Relaxed structures: amorphous SiO2/HfO2 with an oxide layer of 75% Ba and 25% Te

Each slab has the added oxide between SiO2 below and HfO2 above. Learned potentials melted, quenched and relaxed it. DFT then relaxed only its middle, for up to 12 steps.

A slab (Ba6Hf24O106Si24Te2), relaxed in r2SCAN:
162
Lattice="10.5 0 0 0 10.5 0 0 0 30" pbc="T T F"
O 9.89 1.242 5.325
O 2.17 0.05 5.366
O 4.675 0.869 5.391
O 7.197 1.579 5.568
O 4.207 8.718 5.728
O 5.341 3.475 5.847
Si 0.76 0.581 6.019
Si 3.661 10.243 5.996
Si 5.706 1.906 6.111
O 4.379 6.017 6.105
O 2.787 3.875 6.208
Si 8.631 1.666 6.319
Si 4.265 4.461 6.56
Si 4.683 7.5 6.718
O 0.191 9.733 6.725
O 1.183 1.843 6.944
O 8.65 3.185 6.908
O 0.354 4.46 6.876
O 6.298 7.531 6.98
Si 1.56 3.396 7.155
O 8.454 5.859 7.283
Si 9.352 4.511 7.512
O 8.646 0.603 7.561
O 3.704 10.429 7.621
O 5.608 1.663 7.728
Si 7.62 7.162 7.867
O 8.622 8.437 7.864
Si 9.533 9.768 7.868
O 3.813 7.754 8.074
O 4.452 4.374 8.185
Si 4.726 0.668 8.651
O 2.054 3.38 8.701
O 9.582 4.357 9.108
O 10.33 9.762 9.226
Si 3.22 4.381 9.257
O 7.067 6.855 9.383
O 5.76 10.168 9.373
O 2.712 5.889 9.46
Si 3.343 7.383 9.549
O 3.837 1.215 9.905
O 2.111 8.344 9.92
O 7.918 0.929 10.339
Si 0.888 9.329 10.311
O 4.665 7.466 10.486
Si 10.247 4.65 10.582
O 3.642 3.857 10.721
Si 6.29 7.464 10.706
Si 6.732 10.453 10.72
O 1.54 0.2 10.8
O 0.238 6.173 10.812
O 0.971 3.696 11.031
Si 3.055 0.638 11.246
Ba 6.698 3.006 11.152
O 6.946 8.864 11.157
O 0.017 8.674 11.518
O 9.074 4.369 11.712
Si 2.403 3.469 11.754
O 5.973 0.734 11.93
O 6.532 6.429 11.935
O 2.619 1.933 12.122
Si 0.244 7.163 12.141
O 3.533 10.033 12.285
O 9.339 6.738 12.897
O 2.56 4.264 13.118
O 1.451 7.311 13.14
Si 9.073 5.166 13.175
O 5.022 4.909 13.32
Si 6.276 5.884 13.447
O 7.585 4.925 13.742
Ba 1.435 9.726 13.687
Si 3.871 4.046 14.111
O 10.268 4.681 14.122
Ba 5.214 0.106 14.212
O 4.388 2.531 14.208
O 6.144 6.936 14.658
Te 0.366 3.485 15.51
O 3.394 4.608 15.527
O 9.241 2.66 15.61
O 2.954 10.08 15.841
Ba 3.425 6.887 16.47
Te 7.11 6.592 16.554
Ba 8.538 0.552 16.743
Ba 3.698 2.288 16.7
O 0.879 0.928 16.892
O 0.429 4.714 16.899
O 5.983 5.157 16.934
O 6.076 1.195 17.033
O 6.071 8.106 16.988
O 1.047 8.637 16.968
Si 1.809 10.078 16.98
O 7.34 6.547 18.641
O 2.248 10.222 18.57
O 2.026 3.015 18.739
O 2.032 6.476 18.685
O 7.25 3.072 18.82
O 10.025 6.55 18.846
O 7.361 9.99 18.796
O 10.001 2.938 18.867
O 4.74 3.073 18.875
O 4.757 6.584 18.909
O 4.824 9.991 18.917
O 10.094 10.04 18.9
Hf 6.089 1.272 19.025
Hf 0.77 4.747 19.03
Hf 0.747 8.165 19.041
Hf 6.048 4.738 19.112
Hf 0.791 1.34 19.169
Hf 6.048 8.347 19.164
Hf 3.377 3.045 20.385
Hf 8.616 3.034 20.353
Hf 3.371 6.529 20.358
Hf 8.674 6.53 20.366
O 2.25 8.337 20.404
Hf 8.679 10.014 20.388
Hf 3.46 10.06 20.379
O 7.556 1.262 20.543
O 2.233 4.783 20.533
O 2.242 1.262 20.589
O 7.49 4.852 20.564
O 7.506 8.231 20.591
O 10.038 4.776 20.749
O 4.773 1.294 20.79
O 10.053 1.271 20.83
O 4.771 4.784 20.798
O 4.765 8.296 20.844
O 10.047 8.257 20.795
O 3.645 3.029 22.486
O 8.896 3.022 22.482
O 3.638 6.538 22.49
O 8.889 6.532 22.483
O 3.636 10.036 22.487
O 8.886 10.033 22.48
O 0.923 3.03 22.674
O 6.172 3.031 22.674
O 0.916 6.532 22.681
O 6.164 6.533 22.684
O 0.914 10.033 22.681
O 6.163 10.031 22.682
Hf 5.051 1.282 22.969
Hf 10.301 1.282 22.966
Hf 5.056 4.78 22.97
Hf 10.307 4.778 22.965
Hf 5.049 8.284 22.975
Hf 10.301 8.283 22.967
Hf 2.388 3.03 24.068
Hf 7.64 3.027 24.065
Hf 2.387 6.532 24.072
Hf 7.639 6.53 24.067
Hf 2.384 10.033 24.071
Hf 7.637 10.031 24.067
O 3.679 1.283 24.443
O 8.93 1.277 24.44
O 3.683 4.781 24.439
O 8.934 4.777 24.433
O 3.678 8.288 24.447
O 8.93 8.282 24.438
O 1.237 1.286 24.496
O 6.489 1.284 24.495
O 1.243 4.78 24.494
O 6.495 4.778 24.495
O 1.237 8.283 24.494
O 6.49 8.281 24.497

A slab (Ba6Hf24O106Si24Te2), relaxed in r2SCAN:
162
Lattice="10.5 0 0 0 10.5 0 0 0 30" pbc="T T F"
O 2.688 8.373 5.314
O 8.114 7.74 5.411
O 5.634 8.903 5.354
O 8.917 5.226 5.646
O 0.233 7.231 5.635
O 9.83 2.774 5.859
O 2.514 5.866 5.984
Si 4.132 8.754 6.016
O 1.936 1.716 6.134
O 7.098 3.295 6.062
Si 9.237 6.753 6.074
Si 1.753 7.309 6.161
Si 7.04 8.724 6.158
O 4.581 2.198 6.324
O 4.945 4.82 6.304
Si 8.638 3.799 6.359
O 7.721 10.191 6.377
O 3.812 10.216 6.624
O 10.269 0.332 6.73
Si 0.407 1.832 6.686
Si 5.612 3.394 6.728
Si 3.354 1.25 6.835
Si 3.883 5.871 6.879
O 4.424 7.41 6.904
Si 8.854 0.055 7.49
O 9.16 6.843 7.697
O 6.888 8.104 7.679
O 1.863 7.658 7.781
O 8.757 3.938 7.986
O 0.353 2.418 8.224
O 8.46 1.379 8.34
O 5.71 3.415 8.332
O 3.043 1.366 8.404
O 3.432 5.638 8.434
O 9.001 9.326 8.534
Si 8.254 7.881 8.551
Si 9.342 2.672 8.818
Si 2.546 6.866 9.059
O 1.499 10.325 9.848
Si 2.688 1.002 9.915
Si 6.079 3.749 9.851
O 1.395 6.252 9.948
O 3.288 8.029 9.923
O 7.144 4.979 9.961
O 7.986 7.42 10.069
O 9.365 2.873 10.418
O 6.788 2.48 10.588
Si 2.529 9.278 10.591
O 3.741 10.419 10.609
O 4.758 4.192 10.665
Si 7.256 6.284 10.934
O 2.467 2.171 11.024
Si 8.158 2.318 11.446
O 5.707 6.593 11.377
Ba 0.801 4.718 11.518
O 8.465 0.847 11.902
Si 4.845 5.254 11.908
O 1.974 8.933 12.075
O 8.086 5.846 12.279
O 3.435 5.619 12.495
Si 2.643 1.807 12.698
O 8.218 3.304 12.735
O 7.306 9.12 12.718
O 9.96 9.441 12.84
O 1.284 0.89 12.916
Ba 4.895 8.88 12.856
O 5.878 4.571 12.995
Si 0.994 9.799 13.107
Si 8.458 10.138 13.056
O 3.995 1.173 13.168
Si 7.475 4.67 13.307
O 2.19 3.268 13.387
O 8.386 0.269 14.543
O 1.406 9.376 14.597
Te 2.948 4.561 14.68
O 7.833 4.793 14.826
O 5.859 7.73 14.87
Ba 5.642 1.132 15.342
O 4.196 3.462 15.474
O 3.817 9.257 15.639
Ba 9.728 2.212 15.702
O 2.554 0.99 15.868
Si 2.329 9.879 15.883
O 1.725 4.028 16.008
Ba 8.385 7.915 16.077
Te 4.985 7.624 16.505
O 7.35 2.648 16.812
Hf 7.54 4.691 16.985
O 9.271 5.475 16.996
O 6.36 6.28 16.975
O 1.443 9.396 17.145
Hf 2.858 2.506 17.159
O 6.052 9.016 17.272
O 0.812 2.238 17.637
O 4.787 2.162 17.599
Ba 1.06 5.931 18.257
Hf 6.373 2.195 18.841
O 8.19 7.957 18.775
O 7.87 0.686 18.875
O 2.538 3.744 18.88
O 2.925 7.861 18.863
O 2.703 0.86 18.954
O 7.29 4.073 18.961
Hf 6.743 9.308 19.243
Hf 1.636 9.402 19.182
O 5.473 0.401 19.56
Hf 1.09 2.185 19.567
O 0.288 8.128 19.797
O 0.243 0.358 19.936
O 4.726 5.724 19.93
O 9.836 5.61 20.016
O 4.923 2.698 20.327
O 9.896 2.773 20.334
O 5.524 8.371 20.363
Hf 9.048 7.443 20.491
Hf 3.891 0.866 20.614
Hf 8.899 0.851 20.598
Hf 3.651 4.266 20.555
Hf 8.472 4.296 20.585
Hf 3.838 7.405 20.555
O 2.766 9.532 20.967
O 8.013 9.473 20.994
O 2.443 2.384 21.13
O 7.545 2.355 21.055
O 2.432 5.888 21.11
O 7.623 6.019 21.164
O 3.669 0.687 22.727
O 8.918 0.688 22.726
O 3.664 4.197 22.724
O 8.915 4.189 22.727
O 3.67 7.689 22.724
O 8.919 7.691 22.724
O 1.142 0.69 22.922
O 6.392 0.689 22.918
O 1.139 4.19 22.922
O 6.389 4.19 22.921
O 1.145 7.692 22.916
O 6.394 7.691 22.923
Hf 2.255 2.441 23.211
Hf 7.506 2.44 23.21
Hf 2.258 5.941 23.208
Hf 7.506 5.94 23.21
Hf 2.261 9.441 23.21
Hf 7.511 9.44 23.211
Hf 4.926 0.688 24.308
Hf 10.173 0.688 24.31
Hf 4.918 4.19 24.308
Hf 10.169 4.189 24.31
Hf 4.923 7.69 24.31
Hf 10.176 7.69 24.306
O 0.819 2.439 24.737
O 3.629 2.446 24.679
O 6.069 2.438 24.733
O 8.878 2.441 24.683
O 0.82 5.94 24.731
O 3.626 5.943 24.685
O 6.068 5.939 24.735
O 8.879 5.943 24.681
O 0.826 9.438 24.733
O 3.634 9.439 24.684
O 6.075 9.441 24.736
O 8.885 9.441 24.684

A slab (Ba6Hf24O106Si24Te2), relaxed in r2SCAN:
162
Lattice="10.5 0 0 0 10.5 0 0 0 30" pbc="T T F"
O 8.064 9.692 5.306
O 6.904 7.275 5.547
O 8.141 2.042 5.747
O 1.685 6.778 5.817
O 9.667 7.594 5.821
O 1.143 9.414 5.811
O 4.306 6.373 5.943
Si 8.178 8.204 6.011
O 1.596 1.596 6.125
O 2.412 4.269 6.185
Si 8.206 0.493 6.301
Si 0.683 7.931 6.345
O 10.346 3.455 6.5
Si 2.838 5.842 6.471
Si 5.647 7.048 6.599
Si 0.858 0.258 6.693
O 9.749 0.4 6.815
Si 1.409 3.101 6.758
Si 8.802 3.103 6.824
O 8.108 4.556 6.999
O 5.395 8.51 7.329
O 6.993 0.261 7.396
O 7.948 8.412 7.632
O 6.148 6.028 7.747
O 0.767 7.976 7.975
O 2.857 6.079 8.065
Si 6.639 9.309 8.064
O 8.52 2.298 8.22
O 1.36 10.481 8.216
O 1.627 2.932 8.345
Si 7.375 5.182 8.316
O 8.515 6.036 9.099
Si 0.899 9.18 9.066
O 6.852 3.969 9.25
Si 7.632 2.564 9.562
O 6.469 9.374 9.637
O 0.288 4.812 9.746
Si 3.149 5.817 9.691
Si 1.429 3.631 9.77
O 10.017 9.533 9.82
O 2.976 4.209 9.943
O 6.497 1.482 10.061
O 4.631 6.357 10.15
O 2.128 8.975 10.093
Si 9.595 5.817 10.296
O 4.3 0.113 10.405
Si 5.916 0.057 10.584
O 8.641 2.731 10.78
O 10.218 7.22 10.842
O 1.092 2.581 10.945
O 2.203 6.307 10.969
Si 3.226 9.587 11.101
Si 9.814 8.754 11.219
O 8.772 5.217 11.531
Si 4.767 6.958 11.688
O 3.968 8.344 11.767
O 8.344 8.724 11.783
Si 8.481 3.719 12.103
O 6.251 10.131 12.109
O 6.235 7.359 12.186
O 0.2 9.528 12.343
O 2.635 10.447 12.306
Ba 4.723 3.068 12.395
Si 0.877 2.945 12.546
Si 2.354 5.78 12.562
O 4.05 5.822 12.646
O 1.991 4.152 12.684
Si 6.996 8.742 12.687
O 7.106 3.485 12.822
O 9.861 3.341 12.898
Si 1.292 10.429 13.218
O 1.094 1.56 13.347
O 1.664 6.575 13.72
O 7.329 8.768 14.225
Ba 9.95 7.844 14.524
O 8.955 5.448 14.601
O 1.31 9.837 14.67
O 4.166 3.141 14.809
O 0.738 3.652 15.308
Te 9.387 3.882 15.557
Ba 1.543 1.286 16.39
Te 5.202 3.192 16.351
Ba 1.926 5.652 16.429
Ba 7.066 6.625 16.503
Ba 7.275 10.407 16.478
O 9.551 1.544 16.924
O 9.126 8.437 16.867
O 4.414 1.62 17.047
O 4.443 4.827 16.998
O 9.709 5.035 17.024
O 5.427 8.497 16.984
O 0.539 6.674 18.693
O 0.511 10.303 18.687
O 0.491 3.244 18.814
O 3.211 3.242 18.833
O 5.702 3.236 18.844
O 8.409 3.314 18.768
O 5.821 6.564 18.847
O 8.474 6.679 18.788
Hf 4.744 8.498 18.768
Hf 9.614 8.499 18.761
O 8.465 10.255 18.756
O 5.833 10.412 18.839
Hf 9.593 1.565 18.9
O 3.283 6.96 19
Hf 9.622 4.947 19.101
O 3.297 9.978 19.105
Hf 4.427 1.457 19.228
Hf 4.438 4.984 19.23
Hf 1.818 3.228 20.33
Hf 1.721 6.645 20.306
Hf 1.677 10.359 20.31
Hf 7.101 3.243 20.356
Hf 7.154 6.744 20.375
Hf 7.161 10.247 20.364
O 8.199 1.512 20.528
O 8.312 8.489 20.483
O 2.933 1.494 20.598
O 2.942 4.992 20.597
O 8.221 4.984 20.645
O 0.795 8.488 20.71
O 5.708 8.485 20.709
O 0.421 1.484 20.754
O 5.675 1.531 20.841
O 0.434 5.024 20.767
O 5.68 4.951 20.837
O 1.611 3.247 22.468
O 6.867 3.244 22.476
O 1.615 6.743 22.468
O 6.866 6.737 22.473
O 1.611 10.24 22.467
O 6.861 10.246 22.475
O 4.337 3.243 22.662
O 9.587 3.247 22.672
O 4.339 6.743 22.67
O 9.588 6.747 22.665
O 4.335 10.246 22.67
O 9.581 10.243 22.66
Hf 0.197 1.493 22.948
Hf 0.201 8.497 22.95
Hf 5.452 1.495 22.959
Hf 0.202 4.997 22.953
Hf 5.453 4.992 22.956
Hf 5.449 8.494 22.956
Hf 2.863 3.243 24.052
Hf 8.115 3.244 24.063
Hf 2.863 6.742 24.056
Hf 8.117 6.743 24.058
Hf 2.86 10.243 24.055
Hf 8.115 10.242 24.057
O 1.564 1.493 24.421
O 6.817 1.497 24.435
O 1.566 4.998 24.431
O 6.818 4.993 24.434
O 1.568 8.495 24.425
O 6.82 8.493 24.426
O 4.006 1.498 24.48
O 9.259 1.489 24.476
O 4.008 4.989 24.475
O 9.261 4.998 24.481
O 4.009 8.492 24.48
O 9.262 8.496 24.478

A slab (Ba6Hf24O106Si24Te2), relaxed in r2SCAN:
162
Lattice="10.5 0 0 0 10.5 0 0 0 30" pbc="T T F"
O 3.106 8.949 5.305
O 0.48 10.253 5.334
O 5.95 8.423 5.457
O 4.925 0.256 5.786
O 8.492 9.428 5.893
O 8.967 1.576 6.035
Si 4.584 9.181 5.983
Si 1.683 9.349 6.028
O 7.892 6.78 6.131
Si 9.61 0.079 6.213
Si 7.364 8.308 6.301
O 0.907 7.991 6.422
O 6.48 2.259 6.549
O 8.209 4.13 6.725
O 10.202 5.732 6.844
Si 5.309 1.259 6.99
Si 8.014 2.541 6.957
Si 8.597 5.654 7.075
O 2.145 10.183 7.34
O 3.987 2.076 7.358
Si 0.682 6.831 7.5
O 4.511 8.769 7.577
O 10.131 0.107 7.77
O 2.105 6.207 7.872
O 7.072 8.589 7.884
Si 1.116 0.447 8.334
O 5.833 0.377 8.253
O 1.533 2.036 8.319
O 8.243 2.182 8.529
Si 5.747 9.278 8.523
Si 3.064 2.583 8.557
O 3.358 4.165 8.624
O 8.265 6.064 8.625
O 0.012 7.313 8.905
Si 2.675 5.5 9.191
O 1.241 0.089 9.911
O 3.691 2.092 10.003
Si 7.941 1.937 10.096
Ba 6.431 6.156 10.066
O 3.679 6.373 10.1
O 5.591 9.099 10.125
O 1.518 4.909 10.208
Si 9.508 7.467 10.216
O 6.462 2.785 10.408
O 8.043 7.962 10.433
O 7.532 0.392 10.465
O 2.666 8.617 10.742
Si 5.004 2.303 11
O 9.146 2.406 11.005
Si 1.266 9.385 11.015
O 9.837 6.111 11.132
O 10.438 8.565 11.05
Si 6.313 10.144 11.198
Si 3.183 7.256 11.41
O 5.21 0.812 11.601
Si 0.75 5.488 11.554
Ba 1.442 2.218 12.032
O 4.492 3.419 12.073
O 1.925 6.525 12.139
O 4.468 7.419 12.346
O 1.432 10.063 12.47
O 6.644 5.844 12.587
O 6.639 9.492 12.633
O 0.497 4.428 12.714
Ba 8.184 3.72 12.966
Si 5.479 6.566 13.341
Si 4.497 3.769 13.739
O 4.473 5.439 14.02
Si 1.391 9.712 14.102
Si 6.41 9.348 14.219
O 3.07 3.229 14.267
O 2.322 0.607 14.418
O 5.781 3.089 14.379
O 5.975 7.74 14.443
O 10.345 10.032 14.466
O 2.03 8.372 14.631
O 5.091 10.149 14.827
O 8.721 1.697 14.853
Ba 1.58 5.564 15.027
O 8.282 5.104 15.058
O 7.742 9.718 15.059
Si 9.112 0.218 15.312
Te 3.817 1.084 15.451
Te 8.366 6.578 16.137
Ba 7.241 3.042 16.541
Ba 4.102 7.978 16.585
O 3.167 0.091 16.877
O 9.579 0.134 16.863
O 9.894 5.844 16.986
O 2.681 6.051 17.196
O 6.874 6.099 17.183
O 1.205 1.441 18.689
O 8.005 1.527 18.686
O 4.798 1.557 18.686
Hf 9.948 0.243 18.814
O 1.22 4.151 18.794
O 8.136 4.185 18.79
O 4.793 4.328 18.844
O 4.751 6.801 18.847
O 1.251 9.46 18.817
O 4.759 9.499 18.824
O 8.054 9.508 18.905
Hf 2.957 0.357 19.005
Hf 9.994 5.314 18.984
Hf 2.912 5.612 19.078
Hf 6.47 5.66 19.233
Hf 6.405 0.376 19.274
O 0.868 6.66 19.433
O 8.541 6.689 19.403
O 9.896 1.699 20.347
Hf 1.192 2.814 20.287
Hf 8.189 2.862 20.343
Hf 4.684 2.98 20.311
O 2.983 1.804 20.43
Hf 4.694 8.179 20.378
Hf 1.319 8.304 20.427
O 2.989 7.124 20.528
Hf 8.101 8.294 20.456
O 6.419 7.129 20.639
O 6.416 1.84 20.656
O 9.929 4.216 20.77
O 2.948 4.256 20.779
O 6.482 4.326 20.805
O 9.952 9.245 20.751
O 2.978 9.62 20.754
O 6.408 9.597 20.853
O 1.194 0.746 22.435
O 4.695 0.745 22.439
O 8.195 0.747 22.438
O 1.196 5.998 22.444
O 4.695 5.993 22.442
O 8.199 5.998 22.441
O 1.199 3.47 22.634
O 4.697 3.467 22.635
O 8.198 3.47 22.639
O 1.198 8.718 22.637
O 4.699 8.717 22.633
O 8.197 8.718 22.635
Hf 2.948 4.584 22.924
Hf 6.448 4.582 22.923
Hf 9.948 4.585 22.926
Hf 2.949 9.831 22.919
Hf 6.449 9.833 22.922
Hf 9.947 9.833 22.92
Hf 1.198 1.995 24.021
Hf 4.697 1.995 24.025
Hf 8.198 1.995 24.024
Hf 1.197 7.247 24.029
Hf 4.697 7.246 24.025
Hf 8.197 7.247 24.026
O 2.947 0.699 24.389
O 6.448 0.699 24.396
O 9.947 0.7 24.392
O 2.947 3.141 24.449
O 9.95 3.14 24.448
O 2.949 5.95 24.397
O 6.448 5.95 24.395
O 9.946 5.951 24.4
O 2.949 8.392 24.449
O 6.446 8.392 24.449
O 9.947 8.394 24.448
O 6.446 3.14 24.45

A slab (Ba6Hf24O106Si24Te2), relaxed in r2SCAN:
162
Lattice="10.5 0 0 0 10.5 0 0 0 30" pbc="T T F"
O 5.563 3.87 5.412
O 8.309 4.967 5.426
O 2.836 3.386 5.646
O 0.028 6.51 5.686
O 0.514 9.245 5.802
O 0.252 3.848 5.91
O 1.137 1.319 6.104
Si 7.028 4.199 6.114
Si 9.777 5.136 6.148
O 6.629 0.207 6.306
O 9.182 0.542 6.325
O 7.637 2.713 6.322
Si 4.324 3.213 6.288
O 4.456 1.588 6.417
Si 1.472 2.885 6.383
Si 0.607 7.782 6.516
O 4.326 9.26 6.466
Si 0.201 0.11 6.637
Si 7.81 1.194 6.822
O 2.194 7.564 6.834
Si 5.103 0.162 6.858
O 6.644 5.121 7.409
Si 3.623 8.075 7.405
O 4.559 6.758 7.618
O 4.365 4.037 7.711
O 9.522 5.233 7.735
O 10.154 7.907 7.839
O 1.792 2.909 7.974
Si 5.218 5.362 8.177
O 0.399 10.289 8.258
O 7.838 1.337 8.424
O 5.194 0.178 8.466
O 3.38 8.829 8.83
Si 10.381 8.952 9.071
Si 1.374 3.353 9.444
Si 9.413 5.173 9.4
O 6.383 3.005 9.473
O 0.595 4.722 9.504
Si 7.872 2.39 9.635
O 8.93 3.585 9.634
Si 4.276 9.939 9.572
O 5.029 5.165 9.805
O 7.753 5.79 9.922
O 1.163 8.62 10.062
O 9.244 9.436 10.095
O 0.678 2.084 10.176
O 3.089 0.134 10.441
O 2.679 3.7 10.36
O 9.95 6.429 10.498
O 5.284 9.137 10.502
Si 5.604 3.803 10.592
O 7.98 1.642 11.064
Si 2.002 9.569 11.129
Ba 2.438 6.306 11.269
O 4.705 2.697 11.388
Si 7.137 5.894 11.415
Si 0.796 1.635 11.701
O 7.534 8.641 11.66
Si 8.991 9.266 11.696
O 0.834 0.023 11.79
Si 3.223 3.205 11.812
O 6.498 4.427 11.795
O 5.827 6.873 11.786
Si 5.949 8.5 11.801
Si 9.847 6.521 12.121
O 2.682 8.662 12.225
O 2.192 2.1 12.387
O 9.949 8.165 12.422
Si 8.543 1.619 12.594
O 10.097 2.225 12.605
O 8.293 6.109 12.557
O 8.882 0.002 12.761
O 3.352 4.354 12.889
O 0.44 5.714 12.914
O 5.519 9.397 13.076
O 7.659 2.271 13.708
Ba 5.55 3.531 14.446
Te 4.326 9.402 14.538
Ba 0.442 9.882 14.618
Ba 1.426 3.617 14.773
O 2.233 0.949 15.222
O 4.899 0.548 15.263
Ba 8.617 5.866 15.446
O 5.462 8.345 15.556
O 6.058 5.61 15.666
O 2.977 6.046 15.701
O 0.046 7.697 15.741
O 9.832 1.644 15.785
Te 8.104 1.256 16.278
Hf 4.673 6.642 16.524
O 0.256 5.027 16.584
Hf 3.418 1.142 16.69
O 3.34 3.076 16.743
O 7.457 2.984 16.767
Hf 1.396 6.837 16.807
O 3.062 8.19 17.15
O 8.449 0.458 17.99
O 2.305 0.194 18.122
O 4.932 0.341 18.148
O 8.568 5.344 18.15
O 4.662 5.466 18.185
O 1.957 5.362 18.363
Hf 10.424 4.371 18.499
O 5.328 3.06 18.604
O 5.526 7.901 18.587
Hf 3.387 3.832 18.674
O 0.632 7.545 18.687
Hf 3.862 9.183 18.711
O 1.348 2.853 18.831
Hf 7.228 3.88 18.762
O 9.107 2.939 19.044
Ba 8.597 7.555 19.595
Hf 1.795 1.149 19.84
Hf 8.588 1.126 19.893
Hf 5.293 1.409 19.887
Hf 5.038 6.443 19.905
Hf 1.732 6.537 19.983
O 3.464 2.371 20.081
O 3.372 7.739 20.065
O 7.037 2.458 20.226
O 6.752 5.353 20.227
O 10.447 0.272 20.322
O 0.077 5.299 20.332
O 3.441 5.162 20.423
O 3.497 10.402 20.397
O 6.963 10.43 20.379
O 1.693 1.202 22.034
O 5.198 1.2 22.034
O 8.696 1.204 22.035
O 1.702 6.453 22.048
O 5.201 6.452 22.048
O 8.704 6.457 22.054
O 1.697 3.926 22.239
O 5.2 3.925 22.236
O 8.7 3.929 22.242
O 1.702 9.173 22.231
O 5.2 9.171 22.232
O 8.701 9.175 22.24
Hf 3.449 5.041 22.528
Hf 6.949 5.043 22.533
Hf 10.45 5.044 22.535
Hf 3.451 10.289 22.514
Hf 6.949 10.289 22.518
Hf 10.451 10.291 22.516
Hf 1.696 2.451 23.622
Hf 5.198 2.451 23.621
Hf 8.697 2.451 23.623
Hf 1.703 7.706 23.629
Hf 5.2 7.705 23.63
Hf 8.703 7.708 23.636
O 3.448 1.158 23.986
O 6.946 1.156 23.99
O 10.445 1.156 23.991
O 3.453 6.409 24.003
O 6.951 6.41 24.008
O 10.458 6.41 24.011
O 10.455 8.854 24.05
O 3.447 3.599 24.051
O 6.946 3.598 24.055
O 10.447 3.597 24.057
O 3.451 8.854 24.05
O 6.949 8.853 24.051

A slab (Ba6Hf24O106Si24Te2), relaxed in r2SCAN:
162
Lattice="10.5 0 0 0 10.5 0 0 0 30" pbc="T T F"
O 8.124 0.929 5.341
O 9.106 3.44 5.541
O 7.974 6.078 5.485
O 0.269 1.223 5.613
O 7.489 8.835 5.558
O 5.513 0.102 5.654
Si 9.298 1.867 5.979
Si 7.098 10.354 6.003
O 2.879 0.58 6.153
O 4.642 2.486 6.246
Si 7.268 7.373 6.238
Si 8.251 4.642 6.263
O 5.643 7.14 6.278
O 1.047 9.253 6.418
Si 1.318 0.357 6.533
Si 4.408 0.924 6.537
O 6.774 4.021 6.463
O 4.247 4.987 6.5
O 2.831 7.26 6.597
Si 5.257 3.793 6.932
Si 4.265 6.544 6.92
Si 1.547 7.996 7.324
O 7.22 0.104 7.614
O 9.171 1.807 7.599
O 0.276 7.023 7.606
O 9.016 5.047 7.652
O 8.074 7.434 7.672
O 4.71 0.629 8.127
O 1.049 0.831 8.07
Si 9.333 6.546 8.226
O 5.75 8.758 8.431
O 5.366 3.629 8.545
O 4.401 6.579 8.542
O 2.059 8.61 8.731
Si 6.03 10.327 8.668
Si 10.263 1.562 8.751
O 2.837 3.448 9.104
O 0.133 3.073 9.258
Si 5.193 7.634 9.459
Si 4.29 3.643 9.816
O 9.329 6.544 9.831
O 9.626 0.706 9.942
Ba 7.699 2.889 10.063
Si 1.531 3.313 10.102
O 6.465 0.228 10.158
O 6.271 6.757 10.239
Si 2.557 8.413 10.267
O 4.168 8.456 10.387
O 4.434 4.97 10.717
O 1.704 1.87 10.782
O 4.607 2.373 10.759
O 2.095 6.985 10.801
O 9.675 8.833 11.045
O 2.03 9.711 11.03
O 1.369 4.521 11.123
Si 9.373 7.242 11.319
Si 5.828 5.594 11.365
Si 9.631 10.399 11.385
O 6.933 4.479 11.462
Si 1.862 0.619 11.789
Si 6.643 10.464 11.802
O 8.216 0.38 12.007
Si 1.554 5.949 11.955
O 0.035 6.551 12.179
O 8.073 7.103 12.217
O 6.312 8.973 12.19
O 0.319 0.438 12.35
Si 4.456 2.001 12.388
O 3.18 0.957 12.625
O 5.777 1.049 12.564
O 5.593 6.467 12.713
Si 6.733 7.612 13.025
O 4.447 3.203 13.36
O 2.244 5.89 13.356
O 9.502 4.85 14.558
O 6.985 7.821 14.552
Te 9.583 2.942 14.777
Te 8.79 9.664 14.838
O 0.97 2.737 15.014
O 7.275 0.166 15.11
O 10.003 0.555 15.344
Ba 3.557 4.296 15.329
Ba 0.493 6.706 15.254
O 2.529 10.188 15.744
Ba 4.972 0.836 16.028
Ba 7.373 5.614 16.021
O 9.249 8.46 16.213
Hf 1.282 1.002 16.386
O 5.87 3.545 16.396
O 9.153 3.058 16.57
O 2.868 2.268 16.796
Ba 2.705 8.341 17.619
O 0.462 7.007 17.827
O 4.893 7.012 18.018
O 0.577 9.913 17.991
O 0.748 1.916 18.205
O 4.094 4.495 18.232
O 7.776 7.199 18.186
O 4.704 9.794 18.167
Hf 6.024 3.418 18.349
O 0.855 4.364 18.343
O 7.874 4.569 18.314
O 7.822 9.704 18.305
Hf 9.56 8.401 18.39
Hf 9.516 3.178 18.647
O 7.52 2.062 18.747
Hf 2.563 3.133 18.675
Hf 6.174 8.406 18.731
O 4.718 1.981 18.808
Hf 0.848 5.87 19.715
Hf 4.312 5.879 19.747
O 2.575 6.879 19.711
Hf 4.181 0.362 19.834
Hf 0.818 0.476 19.766
Hf 7.966 0.471 19.835
Hf 7.857 5.898 19.853
O 2.51 1.651 20.01
O 9.639 1.69 20.045
O 9.6 7.017 19.978
O 6.042 4.504 20.187
O 9.62 9.65 20.201
O 2.542 9.682 20.179
O 2.588 4.431 20.316
O 9.547 4.464 20.26
O 6.118 7.114 20.254
O 6.098 9.944 20.296
O 0.828 0.368 21.926
O 4.327 0.375 21.922
O 7.828 0.375 21.924
O 0.831 5.618 21.929
O 4.328 5.627 21.927
O 7.827 5.628 21.93
O 0.83 3.092 22.12
O 4.329 3.1 22.123
O 7.832 3.102 22.117
O 0.828 8.342 22.111
O 4.329 8.349 22.124
O 7.827 8.349 22.123
Hf 2.578 4.214 22.412
Hf 6.08 4.218 22.408
Hf 9.582 4.216 22.411
Hf 2.577 9.462 22.404
Hf 6.078 9.466 22.41
Hf 9.579 9.465 22.405
Hf 0.828 1.625 23.511
Hf 4.327 1.627 23.508
Hf 7.829 1.631 23.507
Hf 0.828 6.88 23.509
Hf 4.328 6.878 23.513
Hf 7.828 6.881 23.514
O 2.577 0.333 23.876
O 6.075 0.337 23.879
O 9.577 0.335 23.878
O 2.576 2.774 23.94
O 6.081 2.778 23.932
O 9.579 2.777 23.937
O 2.581 5.585 23.883
O 6.076 5.587 23.882
O 9.579 5.587 23.882
O 2.573 8.027 23.935
O 6.079 8.029 23.941
O 9.582 8.029 23.933
